Relaxed point defects in BaSrV4N8 (P-31m)

Each is one defect in a periodic cell, named by the atoms that it adds and removes. Nearby atoms may have rearranged, and its site needn't be the most stable one. Unless it was free, the lattice is the bulk crystal's, which may come from another functional.

One N vacancy (Ba4N31Sr4V16, charge +3), loosely relaxed in r2SCAN:
55
Lattice="-5.4408 0 8.0597 -5.4408 0 -8.0597 -5.4408 -9.4237 0" pbc="T T T"
N -9.394 -6.442 -6.104
N -6.46 -1.689 -5.779
Sr -8.261 -4.709 -4.103
Sr -5.4 -0.033 -3.955
N -7.098 -6.612 -2.694
N -12.564 -6.521 -2.313
N -10.162 -4.756 -2.278
N -7.184 -3.056 -2.285
N -4.436 -1.856 -2.326
N -9.902 -1.757 -2.304
N -7.453 -0.04 -2.323
N -7.401 -9.416 -2.168
N -9.706 -7.727 -1.951
N -4.829 -4.917 -1.939
V -13.598 -7.893 -1.8
V -10.906 -3.172 -1.804
V -8.174 -1.613 -1.81
V -2.735 -1.631 -1.808
V -7.957 -7.816 -1.712
V -5.633 -6.469 -1.699
V -10.863 -6.311 -1.733
V -5.485 -3.214 -1.735
N -13.537 -7.953 -0.031
N -6.823 -7.083 0.009
N -11.003 -6.211 0.028
Ba -13.545 -4.672 0
Ba -8.309 -4.531 -0.002
N -10.915 -3.156 0.001
N -5.498 -3.028 0.028
N -2.711 -1.701 -0.035
N -8.178 -1.59 -0.004
Ba -10.777 -0.22 -0.01
Ba -5.552 -0.068 0.002
V -13.677 -7.852 1.732
V -8.014 -7.699 1.707
V -5.703 -6.349 1.713
V -2.717 -1.53 1.731
V -10.94 -6.269 1.798
V -10.912 -3.134 1.808
V -5.475 -3.108 1.8
V -8.19 -1.562 1.801
N -8.816 -9.255 1.954
N -9.138 -6.424 2.148
N -6.255 -4.743 2.155
N -14.382 -9.407 2.276
N -11.975 -7.641 2.313
N -11.644 -4.7 2.326
N -9.184 -2.985 2.299
N -3.772 -2.885 2.318
N -6.471 -1.705 2.325
N -6.562 -7.537 2.717
Sr -10.889 -9.373 4.011
Sr -8.196 -4.797 4.04
N -7.183 -3.038 5.732
N -9.958 -7.745 5.905

One N vacancy (Ba4N31Sr4V16, charge +2, atomic moments summing to 0.8 μB), loosely relaxed in r2SCAN:
55
Lattice="-5.4408 0 8.0597 -5.4408 0 -8.0597 -5.4408 -9.4237 0" pbc="T T T"
N -9.386 -6.473 -6.104
N -6.443 -1.684 -5.777
Sr -8.25 -4.762 -4.097
Sr -10.847 -9.401 -3.964
N -7.065 -6.67 -2.713
N -12.569 -6.519 -2.308
N -10.154 -4.739 -2.282
N -7.203 -3.064 -2.287
N -4.447 -1.833 -2.329
N -9.917 -1.735 -2.294
N -7.446 -0.051 -2.327
N -1.969 -0.004 -2.133
N -9.708 -7.689 -1.95
N -4.854 -4.893 -1.941
V -13.591 -7.9 -1.794
V -10.912 -3.165 -1.808
V -8.178 -1.617 -1.812
V -2.743 -1.637 -1.803
V -7.944 -7.813 -1.655
V -10.864 -6.299 -1.733
V -5.49 -3.203 -1.74
V -5.641 -6.473 -1.65
N -13.52 -7.973 -0.028
N -6.833 -7.075 0
N -11.017 -6.191 0.027
Ba -13.566 -4.686 -0.004
Ba -8.321 -4.509 -0.001
N -10.919 -3.15 0.001
N -5.496 -3.007 0.026
N -2.714 -1.733 -0.031
N -8.175 -1.59 -0.002
Ba -10.784 -0.214 0.002
Ba -5.529 -0.057 0.004
V -13.674 -7.862 1.732
V -8.009 -7.698 1.652
V -5.708 -6.357 1.654
V -2.715 -1.54 1.735
V -10.943 -6.266 1.793
V -10.909 -3.133 1.811
V -5.468 -3.106 1.797
V -8.179 -1.572 1.807
N -8.797 -9.277 1.946
N -9.151 -6.431 2.124
N -6.242 -4.738 2.125
N -11.969 -7.645 2.308
N -11.649 -4.694 2.329
N -9.172 -3.004 2.295
N -3.763 -2.908 2.323
N -6.462 -1.696 2.335
N -8.942 0 2.28
N -6.591 -7.489 2.721
Sr -10.924 -9.329 4.042
Sr -8.164 -4.839 4.014
N -7.188 -3.048 5.723
N -9.941 -7.737 5.931

One Sr vacancy (Ba4N32Sr3V16, charge -2), loosely relaxed in r2SCAN:
55
Lattice="-5.4408 0 8.0597 -5.4408 0 -8.0597 -5.4408 -9.4237 0" pbc="T T T"
Ba -8.163 -4.713 -8.05
Ba -5.441 -0.003 -7.96
N -9.15 -6.425 -5.768
N -6.456 -1.752 -5.818
Sr -8.16 -4.713 -4.036
N -12.61 -6.421 -2.295
N -7.16 -6.421 -2.307
N -10.127 -4.703 -2.296
N -4.685 -4.72 -2.299
N -7.17 -3.003 -2.299
N -9.901 -1.71 -2.295
N -1.964 -0.001 -2.283
N -9.865 -7.673 -2.25
N -4.428 -1.754 -2.25
N -7.46 -0.002 -2.241
V -13.605 -7.854 -1.795
V -8.154 -7.851 -1.791
V -10.874 -6.282 -1.803
V -5.437 -6.283 -1.79
V -10.88 -3.138 -1.79
V -5.437 -3.146 -1.803
V -8.163 -1.573 -1.792
V -2.716 -1.573 -1.795
Ba -10.879 -9.423 -0.107
N -8.16 -7.851 -0.002
N -13.601 -7.819 -0.006
N -10.885 -6.267 -0.003
N -5.429 -6.271 -0.006
Ba -8.148 -4.712 -0.003
N -10.874 -3.158 -0.005
N -5.447 -3.155 -0.003
N -8.158 -1.607 -0.002
N -2.719 -1.574 -0.005
V -13.597 -7.855 1.784
V -8.165 -7.852 1.788
V -10.884 -6.287 1.782
V -5.443 -6.282 1.794
V -10.887 -3.143 1.794
V -5.444 -3.143 1.781
V -8.153 -1.575 1.788
V -2.725 -1.575 1.785
N -6.453 -7.675 2.241
N -8.858 -0.002 2.234
N -11.86 -7.717 2.288
N -9.16 -6.42 2.298
N -11.631 -4.722 2.292
N -6.192 -4.707 2.293
N -9.153 -3.004 2.289
N -3.722 -3.004 2.299
N -6.418 -1.713 2.293
N -3.474 -0.002 2.275
Sr -8.158 -4.713 4.024
Sr -5.437 -0.002 4.026
N -9.901 -7.713 5.761
N -7.162 -3.005 5.753

One Sr vacancy (Ba4N32Sr3V16, charge -1, atomic moments summing to 0.6 μB), loosely relaxed in r2SCAN:
55
Lattice="-5.4408 0 8.0597 -5.4408 0 -8.0597 -5.4408 -9.4237 0" pbc="T T T"
Ba -5.453 0 -7.958
N -9.151 -6.431 -5.762
N -6.461 -1.761 -5.82
Sr -8.16 -4.713 -4.03
N -12.604 -6.434 -2.309
N -7.158 -6.41 -2.296
N -10.124 -4.704 -2.297
N -4.684 -4.72 -2.299
N -7.166 -2.994 -2.305
N -9.905 -1.72 -2.302
N -1.985 0 -2.296
N -9.859 -7.666 -2.246
N -4.421 -1.759 -2.247
N -7.469 -0.004 -2.195
V -13.613 -7.838 -1.796
V -8.148 -7.846 -1.791
V -10.869 -6.277 -1.798
V -5.432 -6.28 -1.791
V -10.879 -3.146 -1.79
V -5.43 -3.148 -1.797
V -8.176 -1.59 -1.791
V -2.71 -1.578 -1.797
Ba -5.426 -0.001 -0.108
N -13.6 -7.812 -0.006
N -8.16 -7.849 0
N -10.886 -6.268 -0.006
N -5.429 -6.268 -0.002
Ba -8.162 -4.741 -0.004
Ba -2.718 -4.686 -0.02
N -10.875 -3.158 -0.001
N -5.449 -3.158 -0.004
N -8.16 -1.615 0
N -2.719 -1.577 -0.006
V -13.585 -7.838 1.784
V -8.17 -7.848 1.791
V -10.882 -6.28 1.783
V -5.447 -6.279 1.79
V -10.89 -3.148 1.791
V -5.446 -3.147 1.785
V -8.147 -1.589 1.791
V -2.73 -1.579 1.785
N -6.459 -7.666 2.241
N -8.851 0 2.189
N -11.856 -7.706 2.296
N -9.158 -6.41 2.294
N -11.638 -4.721 2.288
N -6.196 -4.707 2.29
N -9.155 -2.995 2.302
N -3.719 -3.018 2.289
N -6.418 -1.722 2.301
N -3.454 -0.002 2.289
Sr -8.159 -4.713 4.03
Sr -5.439 -0.001 4.027
N -9.901 -7.706 5.753
N -7.161 -3.014 5.758

One V vacancy (Ba4N32Sr4V15, charge -5), loosely relaxed in r2SCAN:
55
Lattice="-5.4408 0 8.0597 -5.4408 0 -8.0597 -5.4408 -9.4237 0" pbc="T T T"
N -8.849 -6.468 -5.736
N -6.449 -1.748 -5.698
Sr -10.882 -9.388 -4.042
Sr -8.219 -4.728 -4.04
N -7.232 -6.451 -2.375
N -4.674 -4.634 -2.379
N -9.928 -7.71 -2.291
N -12.601 -6.407 -2.289
N -10.139 -4.701 -2.278
N -7.191 -3.01 -2.302
N -9.891 -1.727 -2.3
N -4.427 -1.67 -2.302
N -7.386 -0.042 -2.291
N -1.956 -0.01 -2.288
V -5.431 -6.279 -1.913
V -13.586 -7.866 -1.815
V -8.169 -7.851 -1.808
V -10.881 -6.274 -1.764
V -5.434 -3.126 -1.824
V -8.162 -1.583 -1.772
V -2.709 -1.57 -1.772
V -10.876 -3.139 -1.749
N -5.431 -6.283 -0.274
N -13.591 -7.84 -0.05
N -5.457 -3.142 -0.057
Ba -10.88 -9.422 -0.004
N -8.147 -7.863 -0.041
N -10.854 -6.286 0.009
N -10.881 -3.137 0.025
N -8.176 -1.552 0.002
N -2.731 -1.591 0.002
Ba -5.434 -9.158 0.091
Ba -7.939 -4.849 0.09
Ba -2.942 -4.836 0.087
V -8.189 -7.926 1.811
V -13.525 -7.829 1.804
V -10.834 -6.279 1.823
V -10.887 -3.141 1.824
V -5.5 -3.083 1.793
V -2.747 -1.617 1.813
V -8.196 -1.527 1.814
N -14.393 -9.416 2.313
N -6.625 -7.959 2.332
N -11.725 -7.748 2.29
N -9.126 -6.381 2.322
N -11.604 -4.707 2.343
N -6.296 -4.431 2.308
N -3.699 -3.036 2.316
N -6.478 -1.571 2.276
N -3.576 -0.109 2.273
N -9.178 -2.969 2.355
Sr -8.098 -4.718 4.023
Sr -5.443 -0.026 4.045
N -9.824 -7.755 5.672
N -7.152 -2.994 5.768

One V vacancy (Ba4N32Sr4V15, charge -4, atomic moments summing to 0.7 μB), loosely relaxed in r2SCAN:
55
Lattice="-5.4408 0 8.0597 -5.4408 0 -8.0597 -5.4408 -9.4237 0" pbc="T T T"
N -8.855 -6.495 -5.724
N -6.446 -1.727 -5.72
Sr -10.894 -9.369 -4.048
Sr -8.214 -4.735 -4.038
N -7.239 -6.447 -2.366
N -4.679 -4.62 -2.369
N -9.935 -7.711 -2.284
N -12.603 -6.404 -2.278
N -10.133 -4.693 -2.276
N -7.187 -3.008 -2.296
N -9.886 -1.712 -2.279
N -4.429 -1.666 -2.316
N -7.391 -0.045 -2.286
N -1.951 -0.01 -2.295
V -5.441 -6.265 -1.899
V -13.593 -7.866 -1.803
V -8.17 -7.85 -1.805
V -10.882 -6.272 -1.769
V -10.882 -3.138 -1.758
V -5.424 -3.11 -1.823
V -8.158 -1.585 -1.776
V -2.704 -1.565 -1.787
N -5.45 -6.248 -0.252
Ba -10.87 -9.394 -0.031
N -8.145 -7.854 -0.044
N -13.598 -7.845 -0.043
N -10.864 -6.285 0.006
N -10.897 -3.148 0.018
N -5.416 -3.121 -0.039
N -8.16 -1.573 0.024
N -2.716 -1.571 -0.012
Ba -5.441 -9.155 0.083
Ba -7.987 -4.824 0.067
Ba -2.901 -4.828 0.067
V -13.521 -7.855 1.808
V -8.202 -7.914 1.806
V -10.845 -6.278 1.816
V -10.898 -3.143 1.811
V -5.449 -3.063 1.774
V -8.189 -1.563 1.806
V -2.733 -1.601 1.791
N -6.641 -7.922 2.346
N -11.724 -7.754 2.291
N -9.145 -6.38 2.318
N -11.627 -4.699 2.33
N -6.322 -4.456 2.335
N -9.174 -2.999 2.323
N -3.693 -3.046 2.288
N -6.442 -1.673 2.327
N -3.562 -0.111 2.279
N -8.935 -0.032 2.316
Sr -8.135 -4.741 4.041
Sr -5.427 -0.022 4.06
N -9.831 -7.745 5.695
N -7.155 -3 5.758

One interstitial N atom (Ba4N33Sr4V16, charge +1), loosely relaxed in r2SCAN:
57
Lattice="-5.4408 0 8.0597 -5.4408 0 -8.0597 -5.4408 -9.4237 0" pbc="T T T"
N -6.398 -1.708 -5.759
N -9.104 -6.336 -5.727
Sr -8.104 -4.656 -4.004
Sr -11.092 -9.418 -3.921
N -9.88 -7.713 -2.304
N -12.588 -6.439 -2.281
N -7.15 -6.427 -2.283
N -10.131 -4.704 -2.3
N -4.695 -4.701 -2.298
N -7.153 -2.958 -2.277
N -9.878 -1.706 -2.269
N -4.439 -1.695 -2.299
N -12.872 -9.412 -2.162
N -7.395 -9.417 -2.247
V -8.156 -7.848 -1.787
V -10.853 -6.282 -1.791
V -5.425 -6.27 -1.791
V -10.868 -3.139 -1.791
V -5.418 -3.123 -1.786
V -2.713 -1.563 -1.785
V -13.594 -7.819 -1.734
V -8.164 -1.578 -1.737
Ba -10.864 -9.416 0.025
Ba -5.524 -9.414 -0.042
N -8.15 -7.849 0.004
N -10.831 -6.262 -0.007
N -5.419 -6.274 0.008
Ba -8.132 -4.739 -0.007
N -10.862 -3.134 0.005
N -5.395 -3.144 -0.004
N -2.709 -1.559 0.007
N -13.553 -7.775 0.067
N -8.121 -1.621 0.064
V -8.128 -7.846 1.794
V -13.566 -7.694 1.848
V -5.423 -6.273 1.782
V -10.824 -6.242 1.782
V -5.387 -3.162 1.784
V -10.864 -3.135 1.778
V -8.133 -1.7 1.844
V -2.69 -1.564 1.797
N -14.592 -9.406 2.034
N -8.856 -9.416 2.324
N -6.397 -7.7 2.303
N -11.814 -7.633 2.304
N -9.104 -6.414 2.292
N -11.606 -4.679 2.273
N -6.167 -4.727 2.273
N -9.104 -3.063 2.328
N -3.667 -2.994 2.295
N -6.381 -1.771 2.3
N -13.758 -9.405 2.982
Sr -10.87 -9.415 4.031
Sr -8.109 -4.746 4.054
N -9.868 -7.698 5.791
N -7.153 -2.985 5.777
Ba -8.133 -4.666 8.058

One interstitial N atom (Ba4N33Sr4V16, charge +3), loosely relaxed in r2SCAN:
57
Lattice="-5.4408 0 8.0597 -5.4408 0 -8.0597 -5.4408 -9.4237 0" pbc="T T T"
N -9.071 -6.364 -5.768
N -6.376 -1.709 -5.842
N -8.143 -8.879 -4.003
Sr -8.144 -4.61 -4.038
Sr -5.754 -0.001 -3.986
N -2.247 -0.048 -2.923
N -4.475 -1.762 -2.363
N -9.972 -7.678 -2.303
N -7.225 -6.365 -2.306
N -10.168 -4.696 -2.314
N -4.747 -4.722 -2.315
N -12.961 -9.416 -2.188
N -12.675 -6.452 -2.216
N -7.206 -2.948 -2.231
N -9.927 -1.703 -2.235
V -8.224 -7.776 -1.943
V -2.777 -1.666 -1.917
V -10.927 -6.251 -1.785
V -5.475 -6.268 -1.792
V -10.906 -3.157 -1.791
V -5.475 -3.159 -1.788
V -13.658 -7.843 -1.682
V -8.217 -1.57 -1.677
N -8.104 -7.945 -0.192
N -2.657 -1.516 -0.146
Ba -10.871 -9.41 -0.011
N -10.866 -6.248 -0.01
N -5.426 -6.238 -0.01
Ba -13.591 -4.71 0.002
Ba -8.144 -4.709 -0.019
N -10.863 -3.183 -0.009
N -5.428 -3.145 -0.006
N -8.206 -1.493 0.139
N -13.645 -7.934 0.158
V -8.073 -7.851 1.647
V -2.647 -1.574 1.667
V -10.803 -6.255 1.767
V -5.383 -6.271 1.768
V -10.826 -3.155 1.774
V -5.385 -3.166 1.775
V -13.512 -7.764 1.902
V -8.088 -1.643 1.912
N -8.778 -9.415 2.171
N -6.366 -7.73 2.204
N -9.055 -6.459 2.19
N -3.655 -2.954 2.223
N -11.769 -7.674 2.279
N -11.559 -4.698 2.296
N -6.118 -4.729 2.294
N -9.076 -3.039 2.315
N -6.39 -1.768 2.347
N -8.58 -0.006 2.95
Sr -8.152 -4.806 4.02
Sr -5.106 -0.004 3.958
N -7.223 -3.059 5.742
N -9.926 -7.721 5.823
Ba -5.438 0 8.046

One interstitial N atom (Ba4N33Sr4V16, charge -3), loosely relaxed in r2SCAN:
57
Lattice="-5.4408 0 8.0597 -5.4408 0 -8.0597 -5.4408 -9.4237 0" pbc="T T T"
N -9.19 -6.346 -5.86
N -6.423 -1.739 -5.734
Sr -10.801 -9.409 -4.033
N -8.137 -7.943 -4.004
Sr -8.158 -4.775 -4.043
N -7.117 -3.034 -2.354
N -12.602 -6.395 -2.3
N -10.107 -4.702 -2.328
N -4.647 -4.7 -2.304
N -9.882 -1.729 -2.348
N -4.411 -1.715 -2.313
N -7.389 -0.055 -2.318
N -9.966 -7.747 -2.171
N -7.172 -6.348 -2.187
N -1.881 -0.109 -2.131
V -8.152 -7.875 -2.008
V -13.598 -7.87 -1.763
V -10.901 -6.265 -1.794
V -5.421 -6.275 -1.792
V -10.856 -3.148 -1.813
V -5.405 -3.146 -1.809
V -8.13 -1.602 -1.846
V -2.687 -1.635 -1.752
N -13.596 -7.882 -0.089
N -8.142 -7.89 -0.061
N -8.131 -1.67 -0.072
Ba -16.257 -9.367 -0.009
Ba -10.934 -9.394 -0.011
N -5.435 -6.255 -0.018
N -10.864 -6.206 -0.021
Ba -13.585 -4.821 0.012
Ba -8.153 -4.752 -0.018
N -10.872 -3.147 -0.016
N -5.432 -3.139 -0.013
N -2.72 -1.674 0.042
V -8.128 -7.877 1.694
V -8.173 -1.633 1.734
V -10.827 -6.286 1.766
V -5.446 -6.272 1.773
V -10.886 -3.161 1.779
V -5.449 -3.135 1.782
V -2.718 -1.593 1.812
N -8.976 -0.135 2.124
N -11.73 -7.733 2.165
N -9.084 -6.426 2.233
N -6.394 -7.735 2.26
N -11.624 -4.726 2.299
N -6.213 -4.687 2.272
N -9.159 -3.065 2.272
N -3.731 -3.012 2.326
N -6.441 -1.705 2.289
N -3.454 -0.015 2.268
V -13.585 -7.891 2.381
Sr -10.928 -9.389 4.03
Sr -8.151 -4.744 4.013
N -7.15 -3.05 5.748
N -9.937 -7.709 5.75

One interstitial N atom (Ba4N33Sr4V16, charge +2, atomic moments summing to 0.8 μB), loosely relaxed in r2SCAN:
57
Lattice="-5.4408 0 8.0597 -5.4408 0 -8.0597 -5.4408 -9.4237 0" pbc="T T T"
N -9.082 -6.393 -5.764
N -6.384 -1.698 -5.839
N -8.146 -8.851 -4.014
Sr -8.147 -4.627 -4.038
Sr -5.689 -0.003 -3.987
N -2.219 -0.047 -2.913
N -4.468 -1.772 -2.359
N -9.993 -7.679 -2.285
N -7.219 -6.393 -2.313
N -10.169 -4.696 -2.322
N -4.747 -4.729 -2.314
N -12.933 -9.414 -2.19
N -12.684 -6.44 -2.211
N -7.206 -2.959 -2.23
N -9.913 -1.696 -2.238
V -8.239 -7.809 -1.957
V -2.765 -1.625 -1.92
V -5.477 -6.281 -1.793
V -10.935 -6.244 -1.782
V -5.471 -3.162 -1.788
V -10.904 -3.148 -1.794
V -13.646 -7.85 -1.674
V -8.205 -1.566 -1.68
N -8.109 -7.955 -0.191
N -2.659 -1.5 -0.138
Ba -10.871 -9.411 -0.03
N -10.87 -6.232 -0.007
N -5.427 -6.247 -0.011
Ba -13.587 -4.701 0
Ba -8.151 -4.702 -0.016
N -10.865 -3.18 -0.008
N -5.429 -3.15 -0.005
N -8.2 -1.486 0.131
N -13.635 -7.95 0.164
V -8.083 -7.854 1.643
V -2.655 -1.568 1.671
V -5.382 -6.281 1.772
V -10.801 -6.247 1.768
V -5.388 -3.169 1.778
V -10.829 -3.147 1.776
V -13.5 -7.804 1.922
V -8.089 -1.61 1.914
N -8.808 -9.411 2.169
N -6.373 -7.74 2.202
N -9.051 -6.447 2.187
N -3.654 -2.961 2.221
N -11.749 -7.681 2.264
N -11.561 -4.696 2.307
N -6.118 -4.734 2.297
N -9.092 -3.022 2.312
N -6.386 -1.773 2.345
N -8.616 -0.021 2.923
Sr -8.153 -4.774 4.021
Sr -5.169 -0.003 3.977
N -7.204 -3.038 5.739
N -9.916 -7.731 5.83
Ba -5.44 -0.006 8.031

One interstitial N atom (Ba4N33Sr4V16, charge -2, atomic moments summing to 0.6 μB), loosely relaxed in r2SCAN:
57
Lattice="-5.4408 0 8.0597 -5.4408 0 -8.0597 -5.4408 -9.4237 0" pbc="T T T"
N -9.157 -6.352 -5.864
N -6.423 -1.737 -5.744
Sr -10.862 -9.417 -4.024
N -8.145 -7.946 -4.017
Sr -8.15 -4.708 -4.039
N -12.607 -6.399 -2.282
N -10.111 -4.707 -2.327
N -4.665 -4.706 -2.312
N -7.133 -3.015 -2.332
N -9.882 -1.727 -2.336
N -4.424 -1.728 -2.318
N -7.401 -0.048 -2.303
N -9.976 -7.763 -2.171
N -7.177 -6.362 -2.22
N -1.908 -0.11 -2.184
V -8.168 -7.889 -1.986
V -10.902 -6.273 -1.794
V -5.431 -6.28 -1.804
V -10.858 -3.152 -1.812
V -5.414 -3.151 -1.804
V -8.138 -1.59 -1.828
V -2.701 -1.64 -1.765
V -13.602 -7.868 -1.742
N -13.601 -7.885 -0.059
N -8.138 -7.89 -0.068
Ba -16.276 -9.372 -0.015
Ba -10.925 -9.402 -0.016
N -5.438 -6.269 -0.016
N -10.855 -6.206 -0.02
Ba -13.574 -4.803 0.013
Ba -8.159 -4.758 -0.037
N -10.868 -3.154 -0.014
N -5.43 -3.146 -0.009
N -2.714 -1.654 0.025
N -8.132 -1.647 -0.034
V -8.127 -7.872 1.698
V -10.824 -6.285 1.763
V -5.443 -6.276 1.766
V -10.88 -3.159 1.778
V -5.438 -3.147 1.78
V -8.149 -1.642 1.753
V -2.713 -1.585 1.799
N -11.731 -7.739 2.151
N -9.082 -6.424 2.229
N -8.949 -0.115 2.185
V -13.58 -7.886 2.292
N -6.394 -7.728 2.258
N -11.618 -4.724 2.297
N -6.194 -4.705 2.282
N -9.148 -3.06 2.273
N -3.72 -3.005 2.311
N -6.428 -1.724 2.304
N -3.447 -0.007 2.263
Sr -10.896 -9.386 4.029
Sr -8.149 -4.752 4.021
N -9.932 -7.708 5.763
N -7.154 -3.053 5.756

One interstitial Ba atom (Ba5N32Sr4V16, charge +2), loosely relaxed in r2SCAN:
57
Lattice="-5.4408 0 8.0597 -5.4408 0 -8.0597 -5.4408 -9.4237 0" pbc="T T T"
N -6.525 -1.583 -6.017
N -9.328 -6.503 -5.741
Sr -8.248 -5.03 -4.06
Sr -8.051 -1.666 -4.061
Sr -10.732 -9.127 -4.049
N -4.653 -1.736 -2.492
N -7.683 -9.397 -2.387
N -7.161 -6.502 -2.355
N -10.193 -4.608 -2.36
N -9.933 -7.542 -2.313
N -12.651 -6.414 -2.31
N -4.783 -4.681 -2.299
N -9.907 -1.627 -2.186
N -7.445 -0.049 -2.189
N -7.344 -3.034 -2.136
V -2.897 -1.598 -2.074
V -13.615 -7.842 -1.78
V -8.246 -7.809 -1.79
V -5.475 -6.255 -1.787
V -10.948 -6.157 -1.808
V -10.96 -3.072 -1.84
V -5.558 -3.137 -1.803
V -8.238 -1.555 -1.479
N -2.888 -1.606 -0.305
Ba -2.805 -4.711 -0.063
N -10.966 -3.151 -0.061
Ba -10.96 -9.364 -0.029
Ba -5.527 -9.354 -0.046
N -13.693 -7.848 -0.01
N -8.224 -7.816 -0.014
N -5.53 -6.271 -0.011
N -10.943 -6.146 -0.026
Ba -8.233 -4.711 0.023
N -5.506 -3.075 -0.022
N -8.234 -1.525 0.223
V -2.808 -1.568 1.395
V -10.956 -3.066 1.724
V -8.272 -7.852 1.758
V -13.7 -7.825 1.765
V -5.575 -6.28 1.767
V -10.966 -6.137 1.754
V -5.463 -3.161 1.756
V -8.196 -1.594 1.992
N -3.68 -3.009 2.136
N -3.548 -0.065 2.111
N -12.019 -7.491 2.225
N -6.568 -7.702 2.287
N -9.275 -6.449 2.29
N -6.252 -4.699 2.263
N -11.734 -4.578 2.288
N -9.264 -2.99 2.348
N -6.45 -1.791 2.345
N -14.252 -9.399 2.442
Ba -11.104 -9.201 3.993
Sr -8.246 -4.764 4.002
N -7.219 -2.948 5.599
N -9.876 -7.641 5.797

One interstitial Sr atom (Ba4N32Sr5V16, charge +2), loosely relaxed in r2SCAN:
57
Lattice="-5.4408 0 8.0597 -5.4408 0 -8.0597 -5.4408 -9.4237 0" pbc="T T T"
N -9.042 -6.426 -5.901
N -6.45 -1.84 -5.759
Sr -7.902 -7.791 -4.056
Sr -8.172 -4.408 -4.027
Sr -5.562 -0.176 -4.049
N -7.545 -0.025 -2.469
N -12.581 -6.461 -2.418
N -10.124 -4.795 -2.335
N -4.689 -4.72 -2.268
N -7.086 -2.945 -2.3
N -9.824 -1.87 -2.276
N -4.378 -1.719 -2.306
N -7.355 -9.363 -2.152
N -9.827 -7.798 -2.217
V -13.671 -7.842 -2.062
N -7.247 -6.384 -2.119
V -10.872 -6.346 -1.833
V -5.459 -6.274 -1.778
V -10.863 -3.242 -1.778
V -5.378 -3.134 -1.781
V -8.13 -1.584 -1.789
V -2.669 -1.561 -1.773
V -8.163 -7.851 -1.469
N -13.691 -7.873 -0.289
N -5.413 -6.362 0.002
N -10.855 -6.263 -0.05
Ba -8.149 -4.694 0.042
N -10.878 -3.234 0.003
N -5.42 -3.122 0.002
N -8.11 -1.556 -0.007
N -2.718 -1.58 0.003
Ba -10.883 -0.054 0
Ba -5.419 -0.054 -0.017
N -8.137 -7.86 0.235
V -13.618 -7.869 1.418
V -10.864 -6.335 1.734
V -5.385 -6.285 1.784
V -10.882 -3.236 1.785
V -5.467 -3.136 1.781
V -8.184 -1.561 1.767
V -2.704 -1.579 1.784
N -11.886 -7.814 2.032
V -8.103 -7.83 2.007
N -14.365 -9.364 2.174
N -11.637 -4.811 2.299
N -6.143 -4.725 2.273
N -9.172 -2.983 2.278
N -3.77 -2.912 2.327
N -6.481 -1.729 2.312
N -6.351 -7.675 2.406
N -9.173 -6.435 2.366
N -3.349 -0.014 2.388
Sr -8.149 -4.654 4.017
Sr -5.174 -0.314 4.043
N -9.987 -7.67 5.581
N -7.126 -2.978 5.765
Ba -8.156 -4.705 8.016

One interstitial V atom (Ba4N32Sr4V17, charge +5), loosely relaxed in r2SCAN:
57
Lattice="-5.4408 0 8.0597 -5.4408 0 -8.0597 -5.4408 -9.4237 0" pbc="T T T"
N -9.146 -6.306 -5.82
N -6.393 -1.785 -5.81
Sr -11.042 -9.414 -4.022
Sr -8.228 -4.601 -4.013
N -7.37 -9.41 -2.737
N -13.094 -9.414 -2.409
N -9.879 -7.708 -2.288
N -12.592 -6.439 -2.27
N -7.208 -6.357 -2.326
N -7.152 -2.966 -2.27
N -4.437 -1.697 -2.295
N -10.163 -4.789 -2.211
N -4.723 -4.62 -2.215
N -9.866 -1.833 -2.236
V -8.13 -7.812 -1.921
V -2.69 -1.589 -1.93
V -13.617 -7.802 -1.771
V -5.485 -6.187 -1.775
V -10.926 -3.224 -1.773
V -8.175 -1.603 -1.77
V -10.893 -6.331 -1.717
V -5.451 -3.074 -1.726
N -8.053 -7.872 -0.151
N -2.614 -1.537 -0.157
Ba -10.803 -9.418 -0.011
N -13.633 -7.869 0.045
N -5.511 -6.17 0
Ba -8.197 -4.745 -0.019
Ba -2.758 -4.663 -0.023
N -10.956 -3.241 0.001
N -8.182 -1.539 0.046
N -10.99 -6.44 0.134
N -5.539 -2.969 0.123
V -8.075 -7.806 1.643
V -2.636 -1.604 1.638
V -13.681 -7.706 1.748
V -8.245 -1.698 1.749
V -5.465 -6.166 1.776
V -10.905 -3.24 1.775
V -10.925 -6.394 1.89
V -5.489 -3.007 1.881
N -8.707 -9.417 2.045
N -9.147 -3.101 2.24
N -6.391 -7.622 2.252
N -9.199 -6.538 2.295
N -11.615 -4.813 2.33
N -6.172 -4.59 2.324
N -3.766 -2.862 2.299
N -14.217 -9.413 2.505
N -12.009 -7.925 2.658
N -6.574 -1.479 2.653
V -12.683 -9.413 3.472
Sr -8.223 -4.802 4.046
Sr -4.488 -0.004 4.128
N -7.206 -3.045 5.732
N -9.867 -7.579 5.817
Ba -10.899 -9.415 8.007
